Relaxed structures: amorphous C at 2.729 g/cm³

A learned potential made each cell by melting and quenching, and DFT then relaxed it at 0 K.

A cell of the glass, at a fixed density (C100), relaxed in r2SCAN+rVV10:
100
Lattice="9.0076 0 0 0 9.0076 0 0 0 9.0076" pbc="T T T"
C 7.457 4.618 0.225
C 9.006 7.164 0.326
C 3.833 7.923 0.321
C 3.833 1.38 0.448
C 7.333 8.971 0.373
C 4.465 6.736 0.517
C 6.778 3.295 0.645
C 4.391 0.168 0.739
C 1.516 7.094 0.747
C 5.275 3.851 0.887
C 1.886 5.635 0.987
C 5.789 6.286 1.154
C 4.327 2.571 1.297
C 8.14 5.119 1.404
C 1.761 2.562 1.495
C 8.297 6.614 1.596
C 6.808 8.68 1.718
C 5.362 0.271 1.867
C 7.492 2.868 1.978
C 3.03 3.075 1.977
C 5.39 4.936 1.984
C 6.831 7.146 1.962
C 8.461 1.615 2.08
C 5.339 1.789 2.113
C 1.488 7.725 2.073
C 0.835 1.98 2.326
C 1.83 5.198 2.312
C 8.165 4.2 2.351
C 7.996 0.338 2.482
C 0.285 7.095 2.7
C 6.367 2.396 2.847
C 2.741 4.194 2.811
C 2.104 8.587 2.951
C 4.672 8.666 3.008
C 3.361 0.026 3.375
C 5.505 4.767 3.368
C 0.885 5.797 3.37
C 6.557 7.069 3.479
C 8.765 8.336 3.455
C 8.695 4.659 3.611
C 0.982 1.56 3.727
C 5.285 7.736 3.831
C 1.096 0.076 3.99
C 3.242 4.49 4.083
C 6.062 2.033 4.176
C 6.33 5.706 4.185
C 7.668 7.82 4.352
C 4.597 4.02 4.474
C 4.752 2.543 4.577
C 8.875 3.582 4.598
C 0.406 2.318 4.734
C 7.722 5.316 4.668
C 3.371 0.344 4.825
C 1.419 5.977 4.768
C 4.792 7.258 5.04
C 2.577 5.251 5.058
C 6.558 1.182 5.168
C 7.1 8.859 5.246
C 3.785 1.765 5.252
C 8.062 6.637 5.306
C 1.965 0.12 5.4
C 5.6 6.106 5.52
C 8.179 4.202 5.589
C 3.796 8.086 5.574
C 0.483 6.513 5.734
C 4.807 4.739 5.963
C 0.44 1.937 6.121
C 1.736 1.344 6.191
C 2.811 2.246 6.199
C 2.618 7.968 6.228
C 3.259 4.909 6.378
C 6.923 6.803 6.405
C 6.086 1.503 6.477
C 6.84 8.323 6.493
C 2.755 3.531 6.925
C 8.37 3.901 6.944
C 0.753 6.717 7.055
C 8.93 2.643 7.207
C 5.379 3.96 7.179
C 6.363 0.403 7.295
C 5.938 2.708 7.309
C 2.206 7.096 7.377
C 3.016 5.829 7.571
C 7.278 6.152 7.691
C 8.114 4.903 7.924
C 8.742 6.392 8.064
C 2.296 3.662 8.218
C 0.467 0.535 8.519
C 0.348 1.996 8.46
C 5.186 4.698 8.515
C 1.845 0.209 8.641
C 6.704 0.929 8.568
C 6.508 2.293 8.608
C 4.01 5.616 8.656
C 2.397 7.857 8.748
C 2.552 4.994 8.814
C 2.567 1.34 8.876
C 6.383 5.634 8.878
C 1.666 2.519 8.958
C 8.56 8.549 8.952

A cell of the glass, at a fixed density (C100), relaxed in r2SCAN+rVV10:
100
Lattice="9.0076 0 0 0 9.0076 0 0 0 9.0076" pbc="T T T"
C 6.928 1.168 0.112
C 8.014 3.323 0.144
C 8.29 1.843 0.192
C 4.048 2.599 0.309
C 0.488 3.927 0.26
C 5.212 5.16 0.26
C 1.386 2.617 0.383
C 5.188 8.504 0.448
C 0.659 6.763 0.523
C 1.311 8.117 0.623
C 2.739 3.31 0.75
C 2.852 8.07 0.826
C 5.804 0.89 1.105
C 0.357 1.565 1.251
C 4.721 1.957 1.319
C 7.104 3.741 1.329
C 5.886 4.581 1.433
C 0.652 0.058 1.629
C 0.516 4.765 1.626
C 0.021 6.163 1.668
C 4.957 7.695 1.738
C 3.546 7.462 1.877
C 2.505 3.557 2.256
C 7.538 3.018 2.434
C 6.198 0.469 2.523
C 8.583 1.974 2.493
C 4.326 2.121 2.648
C 1.356 4.312 2.63
C 8.582 8.502 2.636
C 8.388 6.945 2.671
C 5.857 8.021 2.724
C 5.49 4.707 2.817
C 7.645 0.718 3.004
C 2.926 7.082 3.087
C 1.004 8.783 3.114
C 3.343 3.06 3.216
C 5.029 1.138 3.319
C 1.752 7.617 3.588
C 6.953 2.914 3.699
C 4.548 5.333 3.788
C 6.018 3.898 3.871
C 7.998 6.273 3.903
C 1.159 0.874 4.044
C 0.131 1.968 3.978
C 3.563 6.229 4.029
C 0.985 4.463 4.099
C 6.023 7.737 4.162
C 4.558 0.539 4.411
C 7.66 1.675 4.381
C 8.691 5.184 4.38
C 0.746 3.059 4.784
C 3.063 3.477 4.756
C 2.167 1.127 4.921
C 5.198 4.553 4.946
C 6.868 6.751 4.858
C 1.534 7.167 4.917
C 5.482 8.647 4.954
C 2.092 4.756 5.185
C 3.462 0.584 5.286
C 2.645 6.207 5.263
C 2.063 2.506 5.352
C 8.25 4.619 5.573
C 4.221 3.611 5.677
C 6.024 5.65 5.656
C 7.301 1.683 5.854
C 0.765 7.472 6.009
C 0.088 3.548 6.077
C 7.128 4.926 6.224
C 7.323 7.49 6.171
C 8.506 8.093 6.422
C 5.456 8.912 6.39
C 3.995 0.237 6.54
C 6.287 1.211 6.62
C 1.418 4.123 6.719
C 2.845 6.584 6.742
C 8.213 2.524 6.795
C 2.239 2.843 6.839
C 3.871 3.065 6.908
C 5.354 6.228 6.985
C 6.083 7.619 7.085
C 1.499 7.113 7.29
C 6.801 4.467 7.463
C 3.905 6.176 7.471
C 3.364 0.213 7.749
C 8.676 8.959 7.697
C 8.928 1.552 7.755
C 7.273 3.192 7.829
C 2.011 0.593 7.873
C 1.453 1.92 7.903
C 6.157 2.034 7.921
C 4.648 2.6 8.061
C 5.914 5.293 8.054
C 1.326 4.758 8.189
C 1.129 8.516 8.153
C 0.967 6.18 8.325
C 6.32 8.075 8.472
C 7.4 8.863 8.568
C 3.817 5.43 8.78
C 2.713 4.616 8.934
C 3.784 8.591 8.923

A cell of the glass, at a fixed density (C100), relaxed in r2SCAN+rVV10:
100
Lattice="9.0076 0 0 0 9.0076 0 0 0 9.0076" pbc="T T T"
C 7.697 0.138 0.136
C 2.674 1.692 0.154
C 2.767 5.587 0.21
C 8.781 8.14 0.245
C 4.508 7.293 0.324
C 1.109 8.798 0.317
C 5.237 0.822 0.482
C 1.353 1.125 0.544
C 6.887 6.203 0.493
C 7.983 1.358 0.631
C 2.82 3.23 0.577
C 4.119 5.887 0.572
C 0.359 5.333 0.81
C 5.979 7.513 0.779
C 2.047 7.734 0.755
C 3.774 0.669 0.905
C 0.245 1.818 1.069
C 5.673 1.894 1.194
C 4.811 4.905 1.195
C 3.447 8.167 1.163
C 7.004 2.122 1.319
C 6.211 5.187 1.388
C 3.966 3.7 1.51
C 1.73 5.338 1.465
C 8.137 6.093 1.488
C 8.859 7.423 1.751
C 2.51 3.898 1.958
C 1.366 7.032 1.959
C 4.702 2.528 2.186
C 8.996 2.585 2.233
C 6.067 7.793 2.225
C 3.901 1.241 2.333
C 7.6 2.65 2.431
C 7.073 5.489 2.429
C 3.404 7.974 2.779
C 8.317 8.399 2.77
C 6.952 8.645 2.876
C 2.174 3.118 3.189
C 3.763 0.328 3.313
C 0.818 2.792 3.322
C 5.59 6.933 3.299
C 1.975 7.504 3.262
C 5.42 3.114 3.35
C 6.807 3.058 3.517
C 4.287 7.007 3.544
C 6.645 5.97 3.86
C 8.942 8.877 3.97
C 6.649 0.159 4.196
C 1.256 8.552 4.154
C 4.957 4.027 4.291
C 2.21 6.411 4.334
C 2.713 3.163 4.473
C 0.46 3.141 4.628
C 7.168 3.878 4.589
C 3.608 6.444 4.646
C 4.149 0.273 4.745
C 7.849 6.444 4.694
C 8.494 4.163 4.801
C 6.072 4.847 4.845
C 8.944 5.478 4.793
C 7.874 0.397 4.877
C 3.765 3.887 4.91
C 5.508 0.291 5.027
C 1.329 5.652 5.057
C 1.844 8.626 5.445
C 1.639 3.17 5.524
C 3.225 8.794 5.72
C 4.123 5.903 5.807
C 7.754 7.057 5.938
C 1.851 4.686 6.112
C 3.37 4.663 6.143
C 7.508 0.794 6.202
C 5.531 5.676 6.282
C 5.979 0.475 6.446
C 1.168 7.966 6.534
C 8.869 7.474 6.736
C 1.544 2.287 6.823
C 6.563 6.798 6.859
C 5.359 1.818 7.039
C 7.837 1.936 6.976
C 3.43 8.167 7.062
C 4.079 2.405 7.198
C 0.076 2.59 7.251
C 6.577 2.567 7.297
C 3.939 3.98 7.378
C 5.308 4.626 7.381
C 2.186 7.622 7.44
C 2.674 1.908 7.547
C 5.866 8.237 7.452
C 6.514 3.923 7.634
C 8.974 3.938 7.625
C 1.242 4.718 7.616
C 7.72 4.64 7.774
C 4.51 7.849 7.841
C 7.397 6.122 8.057
C 8.683 6.955 8.101
C 2.659 4.279 8.458
C 0.749 5.985 8.482
C 2.023 6.742 8.633
C 6.286 8.754 8.929
